Relaxed point defects in Mg3Zn11O14 (Cm)

Each is one defect in a periodic cell, named by the atoms that it adds and removes. Nearby atoms may have rearranged, and its site needn't be the most stable one. Unless it was free, the lattice is the bulk crystal's, which may come from another functional.

Zn in place of one O atom (Mg12O55Zn45, charge +4), relaxed in r2SCAN+rVV10:
112
Lattice="11.1986 0 -0.0002 5.5992 0 10.3499 2.7996 -11.3143 5.175" pbc="T T T"
Mg 6.511 0.001 0.078
Zn 2.781 0 0.845
O 3.676 -1.507 1.909
O 12.09 -3.255 1.957
O 6.534 -3.197 1.975
O 9.324 -1.639 2.024
O 6.563 -0.001 2.04
Zn 1.859 -4.918 2.546
Mg 4.695 -3.221 2.532
Zn 7.469 -4.837 2.561
Mg 10.249 -3.252 2.623
Zn 7.446 -1.645 2.703
Zn 2.013 -2.018 2.769
Zn 4.795 -0.001 2.778
Zn 9.847 0 2.787
O 7.571 -7.892 4.488
O 4.665 -6.498 4.53
O 10.329 -6.43 4.535
O 7.465 -4.782 4.537
O 13.086 -4.837 4.511
O 4.647 -3.2 4.483
O 10.2 -9.714 4.603
O 13.075 -8.118 4.57
O 10.274 -3.215 4.583
O 13.046 -1.586 4.579
O 10.265 0.001 4.645
O 4.729 -9.833 4.738
O 7.461 -1.566 4.691
O 4.681 0 4.698
Zn 6.694 -9.449 4.927
Zn 9.328 -4.864 5.147
Zn 3.748 -4.847 5.131
Zn 12.063 -9.672 5.215
Zn 3.731 -8.086 5.168
Zn 9.43 -8.019 5.184
Zn 12.178 -6.453 5.186
Zn 6.516 -6.358 5.16
Zn 12.136 -3.278 5.202
Zn 6.498 -3.222 5.178
Zn 3.721 -1.649 5.222
Mg 12.123 0 5.235
Zn 9.337 -1.653 5.261
Mg 6.521 0.001 5.375
O 6.477 -9.809 7.085
O 9.334 -8.119 7.149
O 14.891 -8.061 7.134
O 6.518 -6.529 7.121
O 9.304 -4.89 7.115
O 14.942 -4.823 7.095
O 12.151 -3.255 7.143
O 12.124 -9.676 7.197
O 12.138 -6.48 7.15
O 6.495 -3.247 7.174
O 14.877 -1.682 7.163
O 12.126 0 7.185
O 9.383 -1.659 7.275
O 6.499 -0.001 7.429
Mg 7.496 -8.094 7.707
Zn 10.269 -6.478 7.736
Zn 4.659 -6.398 7.723
Zn 7.452 -4.898 7.723
Zn 13.091 -4.871 7.74
Mg 10.312 -3.351 7.699
Zn 7.52 -1.735 7.706
Zn 4.362 0 7.715
Mg 13.049 -8.064 7.797
Mg 4.64 -3.25 7.79
Zn 13.014 -1.645 7.819
Zn 10.289 0.001 7.809
Zn 10.247 -9.67 7.877
Zn 4.814 -9.297 7.947
Mg 6.352 0 9.452
O 7.447 -8.115 9.658
O 10.264 -6.532 9.712
O 15.885 -6.478 9.688
O 13.129 -4.883 9.711
O 7.465 -4.817 9.703
O 10.371 -3.422 9.663
O 15.875 -3.197 9.744
O 15.698 0 9.714
O 15.846 -9.728 9.757
O 13.073 -8.099 9.757
O 13 -1.599 9.779
O 10.261 -9.749 9.865
O 7.53 -1.481 9.915
O 10.18 0 9.856
Zn 9.495 -1.865 10.1
Zn 6.549 -6.468 10.305
Zn 12.127 -6.449 10.321
Zn 9.316 -4.956 10.334
Zn 6.531 -3.229 10.341
Zn 6.521 -9.666 10.397
Zn 12.137 -9.66 10.436
Zn 9.299 -8.092 10.353
Zn 14.935 -8.036 10.378
Zn 14.978 -4.861 10.361
Zn 12.23 -3.294 10.361
Zn 14.864 -1.641 10.391
O 17.678 -9.632 12.338
O 9.295 -8.069 12.349
O 14.95 -8.058 12.318
O 17.743 -6.493 12.269
O 12.104 -6.425 12.29
O 9.318 -4.787 12.295
O 14.938 -4.835 12.325
O 12.182 -9.654 12.449
Zn 10.321 -9.58 12.881
Mg 13.112 -7.962 12.874
Zn 10.252 -6.417 12.899
Zn 15.892 -6.443 12.915
Zn 15.815 -9.668 12.993
Mg 7.44 -8.065 12.966

Zn in place of one O atom (Mg12O55Zn45, charge +3, atomic moments summing to 0.6 μB), relaxed in r2SCAN+rVV10:
112
Lattice="11.1986 0 -0.0002 5.5992 0 10.3499 2.7996 -11.3143 5.175" pbc="T T T"
Mg 6.551 0 0.05
Zn 2.401 -0.001 1.089
O 3.682 -1.521 1.925
O 6.521 -3.202 1.988
O 12.106 -3.242 1.969
O 9.338 -1.636 2.006
O 6.569 0 2.014
Mg 4.666 -3.212 2.548
Zn 1.868 -4.889 2.56
Zn 7.465 -4.84 2.566
Mg 10.255 -3.254 2.607
Zn 1.885 -1.832 2.746
Zn 7.459 -1.635 2.674
Zn 4.78 0 2.725
Zn 9.988 0 2.707
O 7.525 -7.977 4.524
O 4.661 -6.494 4.54
O 10.307 -6.44 4.549
O 7.471 -4.813 4.544
O 13.081 -4.845 4.53
O 4.663 -3.22 4.502
O 10.225 -9.698 4.595
O 13.086 -8.108 4.563
O 10.279 -3.221 4.564
O 13.052 -1.601 4.614
O 10.295 0.001 4.6
O 4.719 -9.819 4.685
O 7.469 -1.571 4.663
O 4.695 0 4.666
Zn 6.684 -9.571 5.044
Zn 12.085 -9.669 5.197
Zn 3.745 -8.1 5.174
Zn 9.396 -8.034 5.191
Zn 12.164 -6.462 5.18
Zn 6.521 -6.402 5.16
Zn 3.743 -4.851 5.154
Zn 9.334 -4.852 5.163
Zn 12.134 -3.28 5.21
Zn 6.522 -3.23 5.17
Zn 3.737 -1.65 5.194
Zn 9.352 -1.637 5.222
Mg 12.138 0.001 5.24
Mg 6.534 0 5.351
O 6.483 -9.794 7.1
O 14.906 -8.073 7.145
O 6.526 -6.514 7.127
O 12.134 -6.48 7.147
O 9.319 -4.866 7.133
O 14.942 -4.837 7.12
O 14.891 -1.691 7.146
O 12.137 -9.678 7.18
O 9.32 -8.114 7.162
O 12.137 -3.259 7.157
O 6.513 -3.244 7.166
O 9.389 -1.642 7.217
O 12.152 0 7.184
O 6.497 -0.001 7.399
Mg 7.466 -8.103 7.723
Zn 10.264 -6.475 7.74
Zn 4.668 -6.427 7.736
Zn 7.46 -4.893 7.732
Zn 13.084 -4.871 7.75
Mg 10.298 -3.309 7.738
Zn 7.544 -1.73 7.717
Zn 4.374 0 7.679
Zn 10.259 -9.679 7.849
Mg 13.056 -8.061 7.782
Mg 4.657 -3.256 7.781
Zn 13.029 -1.653 7.807
Zn 10.303 0.001 7.799
Zn 4.685 -9.484 7.92
Mg 6.355 0 9.422
O 7.463 -8.093 9.677
O 13.079 -8.093 9.739
O 10.271 -6.502 9.719
O 15.881 -6.469 9.705
O 13.107 -4.875 9.724
O 7.462 -4.82 9.714
O 10.326 -3.337 9.699
O 15.885 -3.206 9.737
O 15.697 0 9.68
O 10.269 -9.743 9.837
O 15.853 -9.712 9.79
O 13.024 -1.616 9.77
O 10.265 0 9.801
O 7.519 -1.495 9.862
Zn 9.485 -1.743 10.218
Zn 9.322 -8.085 10.345
Zn 6.544 -6.462 10.329
Zn 12.134 -6.462 10.339
Zn 9.322 -4.913 10.335
Zn 6.545 -3.215 10.348
Zn 6.538 -9.663 10.369
Zn 12.152 -9.675 10.396
Zn 14.934 -8.034 10.385
Zn 14.964 -4.852 10.355
Zn 12.197 -3.28 10.368
Zn 14.884 -1.644 10.372
O 17.691 -9.623 12.321
O 9.313 -8.072 12.341
O 14.936 -8.056 12.332
O 17.742 -6.478 12.295
O 12.118 -6.448 12.309
O 9.326 -4.801 12.302
O 14.934 -4.836 12.322
O 12.188 -9.673 12.391
Zn 10.344 -9.586 12.892
Mg 13.098 -8.006 12.913
Zn 10.259 -6.421 12.908
Zn 15.884 -6.444 12.925
Zn 15.83 -9.662 12.982
Mg 7.458 -8.059 12.956

One Mg vacancy (Mg26O126Zn99, charge -2), relaxed in r2SCAN+rVV10:
251
Lattice="-8.3989 -11.3143 -5.1749 -8.3989 11.3143 -5.1749 0.0002 0 -15.525" pbc="T T T"
Zn -14.906 -1.637 -23.359
Zn -14.906 1.637 -23.359
O -15.871 0 -23.303
O -12.098 -3.241 -21.336
O -14.885 -1.692 -21.306
O -12.096 0 -21.311
O -14.885 1.692 -21.307
O -12.098 3.242 -21.337
Mg -15.872 0.001 -21.041
Zn -10.259 -6.461 -20.69
Zn -13.061 -4.834 -20.705
Zn -10.243 -3.234 -20.698
Zn -13.051 -1.619 -20.717
Mg -10.253 0 -20.699
Zn -13.051 1.62 -20.717
Zn -10.243 3.234 -20.698
Zn -13.061 4.835 -20.706
Zn -10.259 6.462 -20.69
O -15.871 0 -18.942
O -7.478 -8.051 -18.718
O -10.257 -6.465 -18.712
O -13.055 -4.833 -18.727
O -7.451 -4.817 -18.715
O -10.267 -3.228 -18.719
O -13.039 -1.628 -18.735
O -7.449 -1.621 -18.715
O -10.252 0 -18.738
O -13.039 1.628 -18.735
O -7.449 1.621 -18.715
O -10.267 3.228 -18.719
O -13.056 4.832 -18.728
O -7.452 4.817 -18.715
O -10.257 6.465 -18.713
O -7.478 8.05 -18.718
Zn -14.945 -1.578 -18.225
Zn -14.945 1.578 -18.225
Mg -9.325 -8.082 -18.115
Zn -6.523 -6.455 -18.128
Zn -9.321 -4.846 -18.116
Mg -12.126 -3.229 -18.119
Mg -6.513 -3.223 -18.106
Zn -9.319 -1.616 -18.106
Zn -12.138 0 -18.122
Zn -6.518 0 -18.099
Zn -9.32 1.616 -18.105
Mg -12.127 3.229 -18.119
Mg -6.513 3.223 -18.106
Zn -9.321 4.846 -18.117
Zn -6.523 6.455 -18.128
Mg -9.325 8.082 -18.115
O -9.341 -8.067 -16.152
O -12.126 -3.223 -16.163
O -14.94 -1.595 -16.233
O -1.062 0 -16.164
O -14.94 1.595 -16.233
O -12.126 3.224 -16.163
O -9.341 8.068 -16.152
O -6.526 -6.436 -16.145
O -3.729 -4.86 -16.141
O -9.335 -4.838 -16.135
O -6.534 -3.228 -16.147
O -9.334 -1.6 -16.129
O -3.754 -1.628 -16.132
O -12.117 0 -16.15
O -6.512 0 -16.122
O -9.334 1.601 -16.129
O -3.755 1.628 -16.132
O -6.534 3.228 -16.147
O -9.335 4.839 -16.135
O -3.729 4.861 -16.14
O -6.526 6.437 -16.145
Zn -13.097 -1.608 -15.552
Mg -15.865 0 -15.591
Zn -13.097 1.608 -15.551
Zn -7.462 -8.067 -15.537
Zn -10.269 -6.459 -15.52
Zn -13.062 -4.827 -15.515
Zn -7.467 -4.841 -15.517
Zn -10.268 -3.223 -15.516
Zn -4.655 -3.241 -15.521
Zn -7.464 -1.613 -15.519
Zn -1.83 -1.606 -15.536
Mg -10.275 0 -15.523
Mg -4.639 0 -15.531
Zn -7.464 1.613 -15.519
Zn -1.83 1.606 -15.537
Zn -10.268 3.224 -15.517
Zn -4.656 3.242 -15.521
Zn -13.062 4.827 -15.516
Zn -7.467 4.841 -15.517
Zn -10.269 6.459 -15.521
Zn -7.462 8.067 -15.537
O -15.861 0 -13.654
O -7.484 -8.07 -13.558
O -13.062 -1.618 -13.588
O -10.263 0 -13.564
O -4.671 0 -13.564
O -13.063 1.618 -13.588
O -7.484 8.07 -13.558
O -10.264 -6.468 -13.547
O -13.057 -4.824 -13.544
O -7.466 -4.838 -13.543
O -10.283 -3.225 -13.542
O -4.689 -3.247 -13.543
O -1.882 -1.654 -13.547
O -7.46 -1.63 -13.54
O -7.461 1.63 -13.54
O -1.882 1.654 -13.547
O -10.283 3.225 -13.542
O -4.689 3.246 -13.542
O -13.057 4.824 -13.544
O -7.466 4.838 -13.543
O -10.264 6.468 -13.547
Zn -6.532 -6.471 -12.954
Zn -3.732 -4.855 -12.951
Zn -0.977 0 -13.005
Zn -3.732 4.854 -12.951
Zn -6.532 6.471 -12.954
Mg -9.332 -8.078 -12.948
Zn -9.34 -4.842 -12.943
Mg -12.147 -3.206 -12.929
Mg -6.537 -3.238 -12.932
Zn -14.948 -1.561 -12.882
Zn -9.333 -1.614 -12.93
Zn -3.735 -1.624 -12.944
Zn -12.161 0 -12.946
Zn -6.539 0 -12.936
Zn -14.948 1.56 -12.881
Zn -9.333 1.614 -12.929
Zn -3.734 1.624 -12.944
Mg -12.148 3.206 -12.929
Mg -6.537 3.238 -12.932
Zn -9.341 4.842 -12.944
Mg -9.332 8.078 -12.949
O -9.329 -8.086 -10.994
O -6.522 -6.479 -10.976
O -9.317 -4.864 -10.965
O -3.738 -4.864 -10.966
O -12.09 -3.237 -10.973
O -6.536 -3.245 -10.972
O -14.854 -1.738 -10.998
O -9.321 -1.606 -10.954
O -3.773 -1.619 -10.964
O -12.079 0 -10.972
O -6.522 0 -10.957
O -1.034 0 -10.952
O -9.322 1.606 -10.954
O -3.773 1.619 -10.964
O -14.855 1.737 -10.997
O -12.09 3.237 -10.973
O -6.537 3.245 -10.972
O -9.317 4.865 -10.965
O -3.738 4.864 -10.966
O -6.522 6.479 -10.976
O -9.329 8.087 -10.994
Zn -7.451 -8.115 -10.371
Zn -13.065 -4.821 -10.353
Zn -13.087 -1.585 -10.363
Zn -1.892 -1.628 -10.359
Mg -4.665 0 -10.352
Zn -13.087 1.585 -10.363
Zn -1.892 1.628 -10.359
Zn -13.065 4.821 -10.354
Zn -7.451 8.115 -10.372
Zn -10.259 -6.481 -10.347
Zn -7.455 -4.873 -10.341
Zn -10.243 -3.241 -10.348
Zn -4.665 -3.247 -10.343
Zn -7.459 -1.621 -10.345
Mg -10.251 0 -10.343
Zn -7.459 1.621 -10.345
Zn -10.243 3.242 -10.348
Zn -4.665 3.247 -10.343
Zn -7.455 4.874 -10.341
Zn -10.259 6.482 -10.348
O -7.473 -8.1 -8.41
O -10.246 -6.484 -8.374
O -7.443 -4.853 -8.37
O -13.045 -4.847 -8.372
O -10.247 -3.242 -8.368
O -4.675 -3.239 -8.367
O -13.019 -1.637 -8.374
O -7.446 -1.633 -8.366
O -1.872 -1.643 -8.379
O -10.246 0 -8.381
O -4.665 0 -8.389
O -13.019 1.637 -8.374
O -7.446 1.633 -8.366
O -1.872 1.644 -8.379
O -10.247 3.243 -8.368
O -4.675 3.239 -8.367
O -13.045 4.847 -8.372
O -7.443 4.853 -8.37
O -10.246 6.484 -8.375
O -7.472 8.1 -8.41
Zn -0.905 0 -7.87
Mg -9.314 -8.099 -7.77
Zn -6.537 -6.509 -7.764
Zn -9.314 -4.866 -7.768
Zn -3.738 -4.864 -7.771
Mg -12.109 -3.242 -7.773
Mg -6.526 -3.246 -7.756
Zn -9.32 -1.62 -7.758
Zn -3.726 -1.619 -7.756
Zn -12.143 0 -7.766
Zn -6.536 0 -7.757
Zn -9.32 1.62 -7.758
Zn -3.726 1.619 -7.755
Mg -12.109 3.241 -7.774
Mg -6.526 3.246 -7.756
Zn -9.314 4.866 -7.768
Zn -3.738 4.864 -7.77
Zn -6.537 6.509 -7.764
Mg -9.314 8.099 -7.77
O -0.912 0.001 -5.878
O -9.339 -8.054 -5.811
O -6.528 -6.44 -5.79
O -3.729 -4.856 -5.79
O -9.317 -4.845 -5.787
O -6.519 -3.222 -5.797
O -9.323 -1.602 -5.779
O -3.737 -1.602 -5.783
O -6.51 0 -5.778
O -9.323 1.603 -5.779
O -3.737 1.603 -5.782
O -6.519 3.223 -5.797
O -9.317 4.846 -5.788
O -3.729 4.856 -5.789
O -6.528 6.44 -5.79
O -9.339 8.055 -5.811
Zn -7.463 -8.119 -5.178
Zn -7.452 -4.847 -5.165
Zn -4.645 -3.236 -5.168
Zn -7.457 -1.615 -5.169
Zn -1.85 -1.591 -5.197
Mg -4.657 0 -5.162
Zn -7.457 1.615 -5.169
Zn -1.85 1.592 -5.197
Zn -4.646 3.237 -5.168
Zn -7.452 4.847 -5.166
Zn -7.463 8.119 -5.178
O -4.663 -3.222 -3.193
O -1.838 -1.62 -3.233
O -4.651 0 -3.202
O -1.838 1.62 -3.233
O -4.663 3.223 -3.193
Zn -3.718 -4.841 -2.598
Zn -3.681 -1.611 -2.577
Zn -3.681 1.612 -2.577
Zn -3.718 4.841 -2.598
Zn -0.872 0 -2.526

One Zn vacancy (Mg27O126Zn98, charge -2), relaxed in r2SCAN+rVV10:
251
Lattice="-8.3989 -11.3143 -5.1749 -8.3989 11.3143 -5.1749 0.0002 0 -15.525" pbc="T T T"
O -15.868 -0.036 -23.903
Zn -14.918 1.621 -23.364
Zn -14.914 -1.629 -23.294
O -9.519 -8.091 -21.37
O -12.124 -3.221 -21.332
O -14.936 -1.625 -21.312
O -12.101 -0.007 -21.313
O -14.912 1.56 -21.317
O -12.109 3.23 -21.333
Zn -10.219 -6.481 -20.71
Zn -13.058 -4.83 -20.693
Zn -10.254 -3.225 -20.691
Zn -13.068 -1.609 -20.713
Mg -15.868 -0.011 -20.729
Mg -10.257 0.006 -20.697
Zn -13.067 1.613 -20.726
Zn -10.249 3.237 -20.703
Zn -13.06 4.85 -20.726
Zn -10.25 6.46 -20.685
O -15.873 -0.013 -18.764
O -10.274 -6.448 -18.721
O -13.066 -4.819 -18.716
O -7.452 -4.806 -18.719
O -10.279 -3.216 -18.714
O -13.059 -1.624 -18.731
O -7.455 -1.611 -18.711
O -10.262 0.007 -18.736
O -13.045 1.628 -18.743
O -7.446 1.635 -18.711
O -10.261 3.23 -18.725
O -13.044 4.834 -18.746
O -7.441 4.826 -18.711
O -10.248 6.465 -18.712
O -7.469 8.058 -18.705
O -7.466 -8.09 -18.433
Mg -9.33 -8.084 -18.188
Zn -6.53 -6.481 -18.215
Zn -14.936 1.632 -18.193
Zn -9.316 -4.846 -18.14
Mg -12.13 -3.222 -18.108
Mg -6.518 -3.221 -18.119
Zn -14.928 -1.614 -18.123
Zn -9.324 -1.611 -18.105
Zn -12.144 0.004 -18.118
Zn -6.523 0.006 -18.101
Zn -9.318 1.618 -18.105
Mg -12.124 3.231 -18.137
Mg -6.501 3.23 -18.097
Zn -9.317 4.841 -18.116
Zn -6.503 6.452 -18.117
Mg -9.323 8.069 -18.101
O -9.386 -8.081 -16.184
O -6.504 -6.419 -16.16
O -9.336 -4.828 -16.151
O -6.524 -3.21 -16.156
O -14.938 1.61 -16.209
O -12.122 3.231 -16.181
O -3.707 -4.843 -16.144
O -12.138 -3.21 -16.147
O -14.932 -1.593 -16.146
O -9.348 -1.594 -16.127
O -3.74 -1.614 -16.128
O -12.121 0.007 -16.143
O -6.532 -0.003 -16.123
O -9.336 1.607 -16.128
O -3.77 1.575 -16.123
O -6.519 3.23 -16.138
O -9.323 4.845 -16.134
O -3.749 4.879 -16.137
O -6.533 6.464 -16.136
O -9.335 8.072 -16.14
Zn -7.459 -8.081 -15.712
Zn -10.266 -6.457 -15.564
Zn -7.461 -4.842 -15.553
Mg -15.864 0.021 -15.553
Zn -13.062 -4.829 -15.518
Zn -10.266 -3.225 -15.522
Zn -4.657 -3.244 -15.523
Zn -13.075 -1.591 -15.51
Zn -7.481 -1.618 -15.519
Zn -1.871 -1.625 -15.511
Mg -10.276 0.01 -15.517
Mg -4.677 -0.018 -15.513
Zn -13.089 1.625 -15.546
Zn -7.465 1.62 -15.519
Zn -1.848 1.626 -15.529
Zn -10.269 3.234 -15.52
Zn -4.619 3.235 -15.529
Zn -13.075 4.841 -15.542
Zn -7.453 4.843 -15.514
Zn -10.268 6.454 -15.504
Zn -7.464 8.076 -15.516
O -7.476 -8.084 -13.671
O -10.259 -6.469 -13.582
O -7.459 -4.831 -13.572
O -15.871 0.008 -13.604
O -10.27 0.002 -13.558
O -13.053 1.638 -13.588
O -13.051 4.828 -13.584
O -13.051 -4.827 -13.543
O -10.283 -3.225 -13.547
O -4.675 -3.238 -13.547
O -13.06 -1.613 -13.536
O -7.464 -1.633 -13.54
O -1.862 -1.649 -13.534
O -4.68 -0.021 -13.55
O -7.458 1.625 -13.537
O -1.884 1.597 -13.537
O -10.273 3.231 -13.545
O -4.679 3.233 -13.545
O -7.458 4.837 -13.538
O -10.262 6.47 -13.534
O -7.485 8.08 -13.541
Mg -9.313 -8.083 -13.019
Zn -6.54 -6.488 -13.029
Zn -9.327 -4.851 -12.976
Zn -3.732 -4.86 -12.959
Zn -3.735 4.858 -12.964
Mg -12.134 -3.217 -12.928
Mg -6.53 -3.242 -12.944
Zn -14.932 -1.569 -12.914
Zn -9.335 -1.614 -12.929
Zn -3.726 -1.627 -12.922
Zn -12.163 0.032 -12.916
Zn -6.55 -0.006 -12.923
Zn -0.938 -0.004 -12.944
Zn -9.333 1.615 -12.929
Zn -3.739 1.608 -12.944
Zn -14.939 1.652 -12.886
Mg -12.14 3.231 -12.94
Mg -6.528 3.231 -12.936
Zn -9.335 4.845 -12.936
Zn -6.534 6.467 -12.943
Mg -9.337 8.075 -12.925
O -9.319 -8.087 -11.055
O -6.525 -6.466 -11.041
O -9.323 -4.851 -10.996
O -3.725 -4.853 -10.978
O -12.126 -3.222 -10.969
O -6.521 -3.239 -10.986
O -9.324 -1.614 -10.953
O -12.075 -0.008 -10.953
O -0.934 -0.018 -10.96
O -14.84 1.436 -11.02
O -9.321 1.604 -10.952
O -3.763 1.595 -10.962
O -12.092 3.228 -10.982
O -6.525 3.234 -10.974
O -9.31 4.851 -10.956
O -3.751 4.867 -10.975
O -6.532 6.478 -10.961
O -9.317 8.089 -10.967
O -14.944 -1.63 -10.942
O -3.746 -1.615 -10.946
O -6.525 -0.007 -10.946
Zn -7.453 -8.077 -10.392
Zn -10.233 -6.485 -10.369
Zn -7.454 -4.87 -10.36
Zn -10.253 -3.245 -10.352
Zn -13.072 -1.58 -10.356
Zn -13.099 1.632 -10.361
Zn -1.878 1.615 -10.391
Zn -4.649 3.238 -10.352
Zn -13.037 -4.848 -10.344
Zn -4.661 -3.25 -10.336
Zn -7.46 -1.635 -10.341
Zn -1.876 -1.625 -10.339
Mg -15.872 0.018 -10.346
Mg -10.245 -0.004 -10.342
Mg -4.671 -0.01 -10.34
Zn -7.458 1.618 -10.342
Zn -10.25 3.234 -10.344
Zn -13.085 4.816 -10.348
Zn -7.448 4.855 -10.339
Zn -10.247 6.467 -10.331
Zn -7.45 8.105 -10.337
O -7.466 -8.084 -8.443
O -10.23 -6.484 -8.406
O -13.035 -4.85 -8.371
O -7.452 -4.848 -8.405
O -10.261 -3.239 -8.375
O -4.675 -3.245 -8.361
O -13.045 -1.64 -8.372
O -7.442 -1.642 -8.363
O -1.869 -1.64 -8.365
O -10.239 -0.007 -8.381
O -4.664 -0.008 -8.379
O -13.016 1.614 -8.372
O -7.443 1.629 -8.363
O -1.862 1.618 -8.406
O -10.252 3.236 -8.362
O -4.666 3.231 -8.375
O -13.016 4.849 -8.368
O -7.437 4.841 -8.364
O -10.228 6.486 -8.357
O -7.459 8.098 -8.362
Zn -9.307 -4.868 -7.771
Mg -12.113 -3.241 -7.767
Zn -9.314 -1.631 -7.756
Zn -12.127 -0.008 -7.77
Zn -0.945 -0.002 -7.782
Zn -9.317 1.615 -7.758
Zn -3.715 1.614 -7.767
Mg -12.122 3.231 -7.773
Mg -6.514 3.233 -7.755
Zn -9.314 4.856 -7.766
Zn -3.72 4.854 -7.787
Zn -6.525 6.479 -7.765
Mg -9.286 -8.085 -7.722
Zn -6.543 -6.506 -7.723
Zn -3.751 -4.88 -7.747
Mg -6.53 -3.266 -7.743
Zn -3.735 -1.63 -7.74
Zn -6.538 -0.009 -7.75
Mg -9.312 8.096 -7.749
O -6.432 -6.311 -5.848
O -9.334 -4.821 -5.796
O -3.692 -4.846 -5.777
O -6.527 -3.199 -5.79
O -9.33 -1.595 -5.779
O -3.735 -1.606 -5.768
O -6.511 0.011 -5.773
O -0.923 -0.003 -5.808
O -9.322 1.607 -5.779
O -3.73 1.604 -5.793
O -6.508 3.23 -5.796
O -9.306 4.848 -5.783
O -3.714 4.849 -5.806
O -6.511 6.456 -5.784
O -9.319 8.074 -5.789
Zn -7.457 -4.884 -5.175
Zn -4.663 -3.256 -5.175
Zn -7.462 -1.611 -5.168
Zn -1.865 -1.611 -5.164
Mg -4.655 0.004 -5.167
Zn -7.456 1.622 -5.166
Zn -1.849 1.628 -5.196
Zn -4.631 3.236 -5.167
Zn -7.441 4.843 -5.16
Zn -7.45 8.07 -5.155
O -4.662 -3.222 -3.193
O -1.849 -1.623 -3.19
O -4.654 0.008 -3.207
O -1.841 1.633 -3.23
O -4.654 3.229 -3.194
Zn -3.717 -4.842 -2.607
Zn -3.714 -1.61 -2.582
Zn -0.924 0.019 -2.58
Zn -3.686 1.622 -2.563
Zn -3.683 4.837 -2.583
O -0.937 -0.027 -0.607
